Relaxed crystal structures

Hf3GaC2 (P63/mmc), relaxed in PBEsol:
{"group": "P6_3/mmc", "cell": {"a": 3.267, "c": 19.117}, "sites": [["Hf", "2a", 0, 0, 0], ["Hf", "4f", "1/3", "2/3", 0.1329], ["Ga", "2b", 0, 0, 0.25], ["C", "4f", "1/3", "2/3", 0.5719]]}
